Relaxed structures from a DFT study of CF adsorbed on Ir(211)

They can include metastable forms and reference structures, such as a clean host or a free molecule. Learned potentials proposed many of the starting structures, and made any amorphous part.

A slab (CFIr72), relaxed in rev-vdW-DF2 with the first 36 atoms held:
74
Lattice="10.5678 0 0 -2.1136 10.3543 0 0 0 25" pbc="T T F"
Ir 9.511 0.863 6
Ir 7.397 2.589 6
Ir 5.284 4.314 6
Ir 3.17 6.04 6
Ir 1.057 7.766 6
Ir -1.057 9.492 6
Ir 3.523 0 6.788
Ir 1.409 1.726 6.788
Ir -0.705 3.451 6.788
Ir 7.75 5.177 6.788
Ir 5.636 6.903 6.788
Ir 3.523 8.629 6.788
Ir 5.988 0.863 7.575
Ir 3.875 2.589 7.575
Ir 1.761 4.314 7.575
Ir -0.352 6.04 7.575
Ir 8.102 7.766 7.575
Ir 5.988 9.492 7.575
Ir 0 0 8.363
Ir 8.454 1.726 8.363
Ir 6.341 3.451 8.363
Ir 4.227 5.177 8.363
Ir 2.114 6.903 8.363
Ir 0 8.629 8.363
Ir 2.466 0.863 9.151
Ir 0.352 2.589 9.151
Ir 8.806 4.314 9.151
Ir 6.693 6.04 9.151
Ir 4.579 7.766 9.151
Ir 2.466 9.492 9.151
Ir 7.045 0 9.938
Ir 4.932 1.726 9.938
Ir 2.818 3.451 9.938
Ir 0.705 5.177 9.938
Ir -1.409 6.903 9.938
Ir 7.045 8.629 9.938
Ir 9.496 0.843 10.72
Ir 7.385 2.573 10.72
Ir 5.268 4.295 10.72
Ir 3.153 6.026 10.718
Ir 1.046 7.753 10.718
Ir -1.068 9.472 10.718
Ir 1.387 1.699 11.449
Ir 5.614 6.876 11.449
Ir 9.846 3.434 11.468
Ir 7.736 5.157 11.468
Ir 3.503 8.606 11.456
Ir 1.391 10.331 11.456
Ir 1.749 4.317 12.247
Ir 8.107 7.754 12.247
Ir 5.991 0.866 12.256
Ir 3.88 2.594 12.255
Ir -0.341 6.054 12.254
Ir 5.993 9.498 12.255
Ir 4.218 5.175 13.138
Ir 2.108 6.907 13.144
Ir 0.005 8.624 13.144
Ir 8.454 10.345 13.138
Ir 8.458 1.727 13.159
Ir 6.341 3.455 13.159
Ir 2.46 0.854 13.78
Ir 0.363 2.527 13.765
Ir 8.751 4.246 13.845
Ir 6.63 6.039 13.765
Ir 4.572 7.758 13.78
Ir 2.46 9.485 13.783
Ir 4.873 1.657 14.499
Ir 2.758 3.386 14.499
Ir 6.994 8.556 14.499
Ir 4.876 10.283 14.499
Ir 0.725 5.101 14.563
Ir 9.08 6.908 14.563
C -1.05 5.185 15.486
F 9.248 4.855 16.753

A slab (CFIr72), relaxed in rev-vdW-DF2 with the first 36 atoms held:
74
Lattice="10.5678 0 0 -2.1136 10.3543 0 0 0 25" pbc="T T F"
Ir 9.511 0.863 6
Ir 7.397 2.589 6
Ir 5.284 4.314 6
Ir 3.17 6.04 6
Ir 1.057 7.766 6
Ir -1.057 9.492 6
Ir 3.523 0 6.788
Ir 1.409 1.726 6.788
Ir -0.705 3.451 6.788
Ir 7.75 5.177 6.788
Ir 5.636 6.903 6.788
Ir 3.523 8.629 6.788
Ir 5.988 0.863 7.575
Ir 3.875 2.589 7.575
Ir 1.761 4.314 7.575
Ir -0.352 6.04 7.575
Ir 8.102 7.766 7.575
Ir 5.988 9.492 7.575
Ir 0 0 8.363
Ir 8.454 1.726 8.363
Ir 6.341 3.451 8.363
Ir 4.227 5.177 8.363
Ir 2.114 6.903 8.363
Ir 0 8.629 8.363
Ir 2.466 0.863 9.151
Ir 0.352 2.589 9.151
Ir 8.806 4.314 9.151
Ir 6.693 6.04 9.151
Ir 4.579 7.766 9.151
Ir 2.466 9.492 9.151
Ir 7.045 0 9.938
Ir 4.932 1.726 9.938
Ir 2.818 3.451 9.938
Ir 0.705 5.177 9.938
Ir -1.409 6.903 9.938
Ir 7.045 8.629 9.938
Ir 9.496 0.844 10.721
Ir 7.381 2.57 10.718
Ir 5.272 4.296 10.716
Ir 3.155 6.021 10.723
Ir 1.041 7.75 10.716
Ir -1.072 9.471 10.718
Ir 1.392 1.702 11.459
Ir 9.844 3.43 11.459
Ir 7.733 5.15 11.458
Ir 5.616 6.873 11.462
Ir 3.498 8.603 11.462
Ir 1.386 10.332 11.458
Ir 5.99 0.873 12.261
Ir 3.88 2.6 12.253
Ir 1.764 4.318 12.257
Ir -0.342 6.048 12.253
Ir 8.111 7.769 12.261
Ir 5.993 9.497 12.258
Ir 6.337 3.451 13.14
Ir 4.23 5.174 13.129
Ir 2.11 6.905 13.129
Ir 0 8.625 13.14
Ir 0.004 0 13.152
Ir 8.454 1.73 13.152
Ir 2.456 0.849 13.775
Ir 0.321 2.55 13.763
Ir 8.795 4.302 13.775
Ir 6.687 6.029 13.782
Ir 4.577 7.762 13.781
Ir 2.456 9.484 13.782
Ir 4.864 1.663 14.502
Ir 9.111 6.824 14.502
Ir 6.993 8.553 14.501
Ir 4.869 10.288 14.501
Ir 2.778 3.39 14.597
Ir 0.653 5.125 14.597
C 1.916 4.503 15.912
F 2.099 4.728 17.191

A slab (CFIr72), relaxed in rev-vdW-DF2 with the first 36 atoms held:
74
Lattice="10.5678 0 0 -2.1136 10.3543 0 0 0 25" pbc="T T F"
Ir 9.511 0.863 6
Ir 7.397 2.589 6
Ir 5.284 4.314 6
Ir 3.17 6.04 6
Ir 1.057 7.766 6
Ir -1.057 9.492 6
Ir 3.523 0 6.788
Ir 1.409 1.726 6.788
Ir -0.705 3.451 6.788
Ir 7.75 5.177 6.788
Ir 5.636 6.903 6.788
Ir 3.523 8.629 6.788
Ir 5.988 0.863 7.575
Ir 3.875 2.589 7.575
Ir 1.761 4.314 7.575
Ir -0.352 6.04 7.575
Ir 8.102 7.766 7.575
Ir 5.988 9.492 7.575
Ir 0 0 8.363
Ir 8.454 1.726 8.363
Ir 6.341 3.451 8.363
Ir 4.227 5.177 8.363
Ir 2.114 6.903 8.363
Ir 0 8.629 8.363
Ir 2.466 0.863 9.151
Ir 0.352 2.589 9.151
Ir 8.806 4.314 9.151
Ir 6.693 6.04 9.151
Ir 4.579 7.766 9.151
Ir 2.466 9.492 9.151
Ir 7.045 0 9.938
Ir 4.932 1.726 9.938
Ir 2.818 3.451 9.938
Ir 0.705 5.177 9.938
Ir -1.409 6.903 9.938
Ir 7.045 8.629 9.938
Ir 9.498 0.847 10.71
Ir 7.384 2.572 10.716
Ir 5.269 4.297 10.718
Ir 3.151 6.016 10.716
Ir 1.043 7.747 10.718
Ir -1.07 9.475 10.716
Ir 1.38 1.689 11.465
Ir 9.833 3.415 11.464
Ir 7.728 5.156 11.451
Ir 5.612 6.873 11.461
Ir 3.498 8.599 11.461
Ir 1.393 10.329 11.451
Ir 5.979 9.479 12.214
Ir 5.992 0.865 12.251
Ir 3.885 2.591 12.255
Ir 1.768 4.322 12.253
Ir -0.352 6.05 12.255
Ir 8.103 7.77 12.251
Ir 6.355 3.433 13.135
Ir 4.235 5.179 13.146
Ir 2.114 6.911 13.146
Ir -0.02 8.639 13.135
Ir 0.001 0.03 13.233
Ir 8.484 1.733 13.233
Ir 2.482 0.852 13.786
Ir 0.394 2.64 13.788
Ir 8.792 4.328 13.786
Ir 6.676 6.006 13.775
Ir 4.561 7.743 13.778
Ir 2.436 9.468 13.775
Ir 4.884 1.641 14.496
Ir 2.794 3.394 14.501
Ir 0.654 5.142 14.501
Ir 9.086 6.84 14.496
Ir 6.992 8.571 14.507
Ir 4.886 10.29 14.507
C 9.078 0.333 14.786
F 9.497 0.846 15.974

A slab (CFIr72), relaxed in rev-vdW-DF2 with the first 36 atoms held:
74
Lattice="10.5678 0 0 -2.1136 10.3543 0 0 0 25" pbc="T T F"
Ir 9.511 0.863 6
Ir 7.397 2.589 6
Ir 5.284 4.314 6
Ir 3.17 6.04 6
Ir 1.057 7.766 6
Ir -1.057 9.492 6
Ir 3.523 0 6.788
Ir 1.409 1.726 6.788
Ir -0.705 3.451 6.788
Ir 7.75 5.177 6.788
Ir 5.636 6.903 6.788
Ir 3.523 8.629 6.788
Ir 5.988 0.863 7.575
Ir 3.875 2.589 7.575
Ir 1.761 4.314 7.575
Ir -0.352 6.04 7.575
Ir 8.102 7.766 7.575
Ir 5.988 9.492 7.575
Ir 0 0 8.363
Ir 8.454 1.726 8.363
Ir 6.341 3.451 8.363
Ir 4.227 5.177 8.363
Ir 2.114 6.903 8.363
Ir 0 8.629 8.363
Ir 2.466 0.863 9.151
Ir 0.352 2.589 9.151
Ir 8.806 4.314 9.151
Ir 6.693 6.04 9.151
Ir 4.579 7.766 9.151
Ir 2.466 9.492 9.151
Ir 7.045 0 9.938
Ir 4.932 1.726 9.938
Ir 2.818 3.451 9.938
Ir 0.705 5.177 9.938
Ir -1.409 6.903 9.938
Ir 7.045 8.629 9.938
Ir 9.499 0.842 10.712
Ir 7.385 2.574 10.721
Ir 5.272 4.299 10.721
Ir 3.153 6.024 10.712
Ir 1.047 7.754 10.711
Ir -1.066 9.48 10.711
Ir 1.387 1.701 11.457
Ir 9.831 3.426 11.459
Ir 7.735 5.159 11.455
Ir 5.618 6.866 11.459
Ir 3.502 8.602 11.457
Ir 1.387 10.327 11.451
Ir 1.767 4.319 12.25
Ir -0.355 6.054 12.247
Ir 8.116 7.766 12.247
Ir 5.992 9.498 12.25
Ir 5.991 0.874 12.263
Ir 3.885 2.593 12.263
Ir 8.473 1.689 13.116
Ir 4.187 5.188 13.116
Ir 6.314 3.418 13.191
Ir 2.108 6.904 13.156
Ir -0.003 8.625 13.162
Ir -2.111 10.35 13.156
Ir 2.446 0.841 13.774
Ir 0.34 2.575 13.783
Ir 4.569 7.751 13.783
Ir 2.448 9.468 13.774
Ir 8.854 4.289 13.884
Ir 6.659 6.081 13.884
Ir 4.843 1.617 14.523
Ir 2.757 3.368 14.502
Ir 0.673 5.112 14.498
Ir 9.151 6.894 14.512
Ir 6.988 8.585 14.498
Ir 4.862 10.278 14.502
C 7.068 4.342 14.814
F 6.834 4.057 16.095
